Relaxed structures from a DFT study of one Ca atom on free-standing monolayer 1H-TaS2 with one S vacancy in the upper face

They can include metastable forms and reference structures, such as a clean host or a free molecule. Learned potentials proposed many of the starting structures, and made any amorphous part.

A slab (CaS31Ta16), relaxed in rev-vdW-DF2:
48
Lattice="13.3021 0 0 -6.6511 11.52 0 0 0 17" pbc="T T F"
S 13.249 0.021 6.385
S 1.643 2.93 6.418
S 11.612 2.916 6.432
S -4.959 8.6 6.419
S 4.926 8.617 6.417
S -3.287 11.501 6.421
S 3.273 11.512 6.433
S 4.977 2.892 6.542
S 8.281 2.889 6.547
S 6.626 5.748 6.54
S -0.011 5.772 6.491
S -1.668 8.633 6.498
S 1.639 8.629 6.491
S 6.64 0.004 6.565
S 3.316 5.755 6.568
S 9.96 5.753 6.563
Ta 1.668 0.952 7.826
Ta 6.653 9.584 7.822
Ta 11.581 0.985 7.909
Ta -0.024 3.836 8.02
Ta -3.338 9.597 8.017
Ta 3.309 9.609 8.019
Ta 4.938 0.963 8.082
Ta 8.353 0.96 8.093
Ta 3.279 3.788 8.089
Ta 6.633 3.84 8.117
Ta 9.988 3.792 8.092
Ta -1.628 6.734 8.084
Ta 1.607 6.742 8.088
Ta 8.278 6.745 8.08
Ta 5.002 6.77 8.087
Ta -0.004 9.549 8.085
S 3.209 0.001 9.597
S 6.635 0.003 9.621
S 1.558 2.741 9.574
S 11.691 2.784 9.6
S 3.314 5.757 9.622
S 9.958 5.757 9.62
S -1.719 8.663 9.639
S 8.247 8.723 9.594
S 5.049 8.786 9.572
S 3.428 11.509 9.6
S 4.954 2.875 9.662
S 8.306 2.875 9.663
S -0.014 5.711 9.65
S 6.63 5.777 9.661
S 1.691 8.663 9.65
Ca -5.963 11.107 10.615

A slab (CaS31Ta16), relaxed in rev-vdW-DF2:
48
Lattice="13.3021 0 0 -6.6511 11.52 0 0 0 17" pbc="T T F"
S 9.924 0.007 6.141
S 1.665 2.933 6.083
S 4.998 2.889 6.128
S 11.605 2.917 6.141
S 6.645 5.741 6.128
S -0.008 5.752 6.148
S -4.952 8.598 6.091
S 1.663 8.646 6.147
S 4.94 8.606 6.081
S -3.275 11.504 6.093
S 6.651 0.004 6.213
S 8.297 2.886 6.197
S 3.32 5.759 6.181
S 9.97 5.752 6.213
S -1.666 8.638 6.166
S -6.649 11.516 6.748
Ta 1.906 1.104 7.645
Ta 6.646 9.312 7.642
Ta 4.961 1.015 7.727
Ta 11.426 1.08 7.68
Ta 3.341 3.803 7.709
Ta 0.009 3.851 7.701
Ta 6.613 3.858 7.703
Ta -1.63 6.721 7.736
Ta 1.633 6.733 7.719
Ta 5.025 6.72 7.707
Ta 8.25 6.711 7.726
Ta -3.329 9.599 7.702
Ta 0.012 9.565 7.736
Ta 3.318 9.581 7.699
Ta 8.313 0.977 7.75
Ta 9.959 3.827 7.751
S 3.324 5.758 9.249
S 6.631 -0.001 9.288
S -1.58 2.901 9.33
S 1.639 2.876 9.29
S 4.978 2.9 9.304
S 8.217 2.932 9.323
S 0.013 5.744 9.298
S 6.626 5.754 9.302
S 9.964 5.773 9.288
S 1.681 8.632 9.298
S -4.996 8.669 9.29
S -1.686 8.65 9.293
S 4.978 8.658 9.288
S 3.345 11.431 9.329
S -3.356 11.506 9.291
Ca 9.924 1.945 10.919

A slab (CaS31Ta16), relaxed in rev-vdW-DF2:
48
Lattice="13.3021 0 0 -6.6511 11.52 0 0 0 17" pbc="T T F"
S 13.295 0.009 6.376
S -1.688 2.922 6.428
S 4.919 8.594 6.436
S 8.332 8.602 6.432
S 3.248 11.488 6.426
S 1.65 2.897 6.46
S -0.016 5.76 6.506
S -1.673 8.624 6.517
S 1.632 8.617 6.502
S -3.32 11.509 6.456
S 4.972 2.879 6.564
S 8.277 2.88 6.566
S 3.306 5.74 6.576
S 6.626 5.74 6.56
S 9.948 5.748 6.588
S -0.032 11.517 6.58
Ta 11.594 0.952 7.837
Ta 6.623 9.584 7.834
Ta 1.654 0.954 7.929
Ta -0.016 3.824 8.037
Ta -3.348 9.6 8.033
Ta 3.297 9.59 8.031
Ta 8.349 0.939 8.097
Ta 4.927 0.953 8.111
Ta 3.281 3.797 8.113
Ta 6.625 3.834 8.137
Ta 9.994 3.77 8.105
Ta -1.627 6.72 8.103
Ta 1.606 6.735 8.102
Ta 4.983 6.745 8.1
Ta 8.265 6.754 8.104
Ta 0.002 9.539 8.1
S 11.707 2.728 9.593
S 1.573 2.77 9.612
S 3.306 5.749 9.646
S 9.95 5.748 9.634
S 5.019 8.724 9.608
S 8.213 8.774 9.585
S -3.468 11.503 9.61
S -0.023 11.515 9.636
S 3.41 11.509 9.617
S 4.951 2.865 9.685
S 8.305 2.862 9.672
S -0.016 5.7 9.668
S 6.626 5.771 9.679
S 1.685 8.65 9.667
S -1.726 8.658 9.651
Ca 5.944 11.114 10.624

A slab (CaS31Ta16), relaxed in rev-vdW-DF2:
48
Lattice="13.3021 0 0 -6.6511 11.52 0 0 0 17" pbc="T T F"
Ca -0.005 1.468 6.238
S 1.709 2.942 7.502
S 5.004 2.892 7.53
S 8.286 2.889 7.53
S 11.577 2.943 7.494
S 6.645 5.743 7.538
S -0.001 5.761 7.536
S 1.685 8.641 7.55
S 4.969 8.616 7.547
S 8.327 8.612 7.546
S -3.329 11.499 7.514
S 3.316 11.502 7.504
S 6.643 0.003 7.559
S 3.346 5.759 7.59
S 9.95 5.763 7.583
S -1.687 8.642 7.556
S 6.646 11.486 8.393
Ta 4.96 1 9.101
Ta 8.33 0.992 9.099
Ta 3.353 3.803 9.13
Ta 6.648 3.846 9.11
Ta 9.937 3.81 9.126
Ta -0.015 3.873 9.104
Ta -1.65 6.713 9.118
Ta 1.646 6.725 9.121
Ta 5.045 6.71 9.142
Ta 8.252 6.701 9.14
Ta -3.326 9.595 9.128
Ta 0.004 9.583 9.108
Ta 3.322 9.605 9.124
Ta 1.95 1.103 9.188
Ta 11.343 1.103 9.175
Ta 6.657 9.249 9.195
S 6.645 0.008 10.639
S -1.647 2.914 10.715
S 1.624 2.918 10.72
S 5.005 2.877 10.69
S 8.289 2.874 10.686
S -0.003 5.748 10.681
S 6.647 5.72 10.719
S 3.325 5.751 10.666
S 9.97 5.753 10.666
S -1.664 8.638 10.679
S 1.665 8.642 10.683
S -3.299 11.488 10.744
S 3.293 11.494 10.738
S -4.939 8.623 10.762
S 4.932 8.634 10.757

A slab (CaS31Ta16), relaxed in rev-vdW-DF2:
48
Lattice="13.3021 0 0 -6.6511 11.52 0 0 0 17" pbc="T T F"
Ca 5.37 10.783 6.238
S 9.88 0.013 7.491
S -1.662 2.889 7.501
S 1.664 2.9 7.547
S 4.989 2.885 7.537
S 8.282 2.892 7.528
S 0.001 5.731 7.548
S 6.639 5.731 7.527
S -4.982 8.645 7.512
S 1.651 8.631 7.534
S 4.946 8.559 7.5
S -3.307 11.514 7.547
S 6.625 0.014 7.582
S 3.326 5.734 7.588
S 9.959 5.757 7.558
S -1.687 8.652 7.555
S 0.018 0.015 8.393
Ta 4.964 1.015 9.139
Ta 8.31 1.001 9.123
Ta -0.017 3.832 9.123
Ta 3.352 3.789 9.141
Ta 6.634 3.832 9.108
Ta 9.947 3.801 9.096
Ta -1.654 6.715 9.106
Ta 1.64 6.723 9.12
Ta 5.024 6.705 9.129
Ta 8.255 6.715 9.099
Ta -3.332 9.594 9.128
Ta 0.003 9.584 9.116
Ta 3.279 9.588 9.102
Ta 1.96 1.125 9.198
Ta 11.358 1.136 9.17
Ta 6.659 9.272 9.185
S 9.956 5.753 10.636
S 6.644 0.001 10.664
S -1.667 2.912 10.736
S 5.011 2.896 10.718
S 8.297 2.896 10.684
S -0.011 5.749 10.682
S 6.652 5.738 10.688
S 3.323 5.757 10.665
S -4.959 8.624 10.74
S -1.672 8.632 10.677
S 1.662 8.639 10.679
S 4.925 8.645 10.718
S 3.294 11.481 10.712
S 1.63 2.925 10.759
S -3.295 11.477 10.762

A slab (CaS31Ta16), relaxed in rev-vdW-DF2:
48
Lattice="13.3021 0 0 -6.6511 11.52 0 0 0 17" pbc="T T F"
S 8.156 2.837 5.593
S -0.137 11.359 5.818
S 6.616 5.703 5.937
S -3.254 5.792 5.859
S 1.557 8.459 5.864
S 5.127 8.533 5.856
S 4.844 2.79 5.987
S 3.289 5.598 6.026
S -1.706 8.509 6.004
S 8.338 8.554 6.014
S -3.431 11.433 6.093
S -0.054 5.441 6.317
S 1.427 2.759 6.414
Ta 8.011 1.047 7.207
Ta 9.653 3.894 7.162
Ta 3.354 9.156 7.262
Ta 6.588 3.776 7.456
Ta 4.968 6.585 7.548
Ta 8.278 6.565 7.545
Ta -0.056 9.491 7.493
S 3.42 11.49 7.505
Ta 4.994 0.885 7.554
Ta 1.715 6.62 7.598
Ta 6.735 9.251 7.65
Ta -3.311 9.481 7.627
S 11.585 2.598 7.745
Ta 3.34 3.753 7.674
Ta -1.66 6.686 7.652
Ta 1.902 0.898 7.856
S 6.447 11.506 8.133
Ta 0.248 3.932 8.351
S 8.294 2.777 8.929
S 0.101 11.452 9.029
S 5.065 2.796 9.133
S 10.003 5.475 9.108
S 6.641 5.624 9.113
S 1.71 8.624 9.055
S 4.911 8.586 9.113
S 3.381 5.704 9.19
S 8.343 8.45 9.214
S -1.617 8.605 9.176
S -3.167 11.358 9.289
S 0.063 6.072 9.358
S 1.964 2.707 9.523
Ta 10.703 3.151 9.904
Ca 2.593 10.955 10.118
S -0.604 3.643 10.797
S 10.212 1.494 11.407

A slab (CaS31Ta16), relaxed in rev-vdW-DF2:
48
Lattice="13.3021 0 0 -6.6511 11.52 0 0 0 17" pbc="T T F"
S 1.663 2.929 6.241
S -3.262 11.482 6.237
S 6.678 0.006 6.335
S -1.633 2.916 6.262
S 5.044 2.9 6.281
S 8.33 2.9 6.315
S 6.685 5.743 6.311
S 0.023 5.754 6.317
S 3.356 5.761 6.334
S -4.925 8.629 6.257
S -1.638 8.637 6.321
S 1.695 8.644 6.32
S 4.959 8.651 6.28
S 3.328 11.486 6.286
S -3.312 5.758 6.362
Ta 1.994 1.129 7.802
Ta 11.391 1.141 7.827
Ta 6.693 9.276 7.812
Ta 4.998 1.019 7.86
Ta 8.344 1.005 7.876
Ta 0.017 3.838 7.876
Ta 3.386 3.793 7.858
Ta 6.668 3.837 7.891
Ta 9.981 3.806 7.902
Ta -1.622 6.721 7.892
Ta 1.674 6.728 7.879
Ta 5.058 6.71 7.87
Ta 8.289 6.721 7.899
Ta -3.297 9.598 7.871
Ta 0.036 9.589 7.882
Ta 3.313 9.592 7.897
S 0.052 0.018 8.607
S 6.659 0.018 9.418
S 3.36 5.739 9.411
S -3.309 5.762 9.441
S -1.653 8.656 9.445
S 3.378 -0.001 9.453
S 9.915 0.017 9.508
S -1.628 2.893 9.497
S 1.698 2.905 9.452
S 5.023 2.89 9.462
S 8.316 2.896 9.47
S 0.034 5.736 9.45
S 6.673 5.737 9.471
S 1.685 8.636 9.465
S 4.98 8.565 9.499
S -4.949 8.651 9.486
Ca 5.404 10.787 10.763

A slab (S31Ta16), relaxed in rev-vdW-DF2:
47
Lattice="13.3021 0 0 -6.6511 11.52 0 0 0 17" pbc="T T F"
S 6.652 0.007 6.948
S -1.641 2.888 6.905
S 1.64 2.879 6.908
S 5.004 2.895 6.891
S 8.292 2.896 6.89
S 0 5.737 6.913
S 6.649 5.744 6.89
S 3.327 5.763 6.945
S 9.973 5.761 6.948
S -4.977 8.664 6.913
S -1.681 8.653 6.915
S 1.686 8.656 6.914
S 4.981 8.665 6.908
S -3.338 11.503 6.913
S 3.334 11.502 6.906
Ta 4.972 1.02 8.482
Ta 8.336 1.025 8.48
Ta 1.928 1.113 8.545
Ta 11.38 1.115 8.528
Ta 0.006 3.835 8.499
Ta 3.364 3.798 8.479
Ta 6.649 3.845 8.482
Ta 9.935 3.795 8.479
Ta -1.635 6.733 8.477
Ta 1.638 6.736 8.475
Ta 5.047 6.713 8.48
Ta 8.256 6.709 8.482
Ta 6.656 9.301 8.545
Ta -3.319 9.6 8.501
Ta 0.004 9.573 8.477
Ta 3.336 9.604 8.5
S 0 0.004 9.387
S 6.654 0.007 10.008
S 3.327 5.763 10.008
S 9.974 5.76 10.008
S -1.678 2.932 10.1
S 1.677 2.935 10.11
S 5.011 2.901 10.07
S 8.286 2.9 10.071
S 6.648 5.736 10.071
S 0.001 5.752 10.051
S -4.951 8.606 10.109
S -1.667 8.645 10.052
S 1.674 8.647 10.05
S 4.952 8.606 10.109
S -3.274 11.51 10.109
S 3.276 11.512 10.1
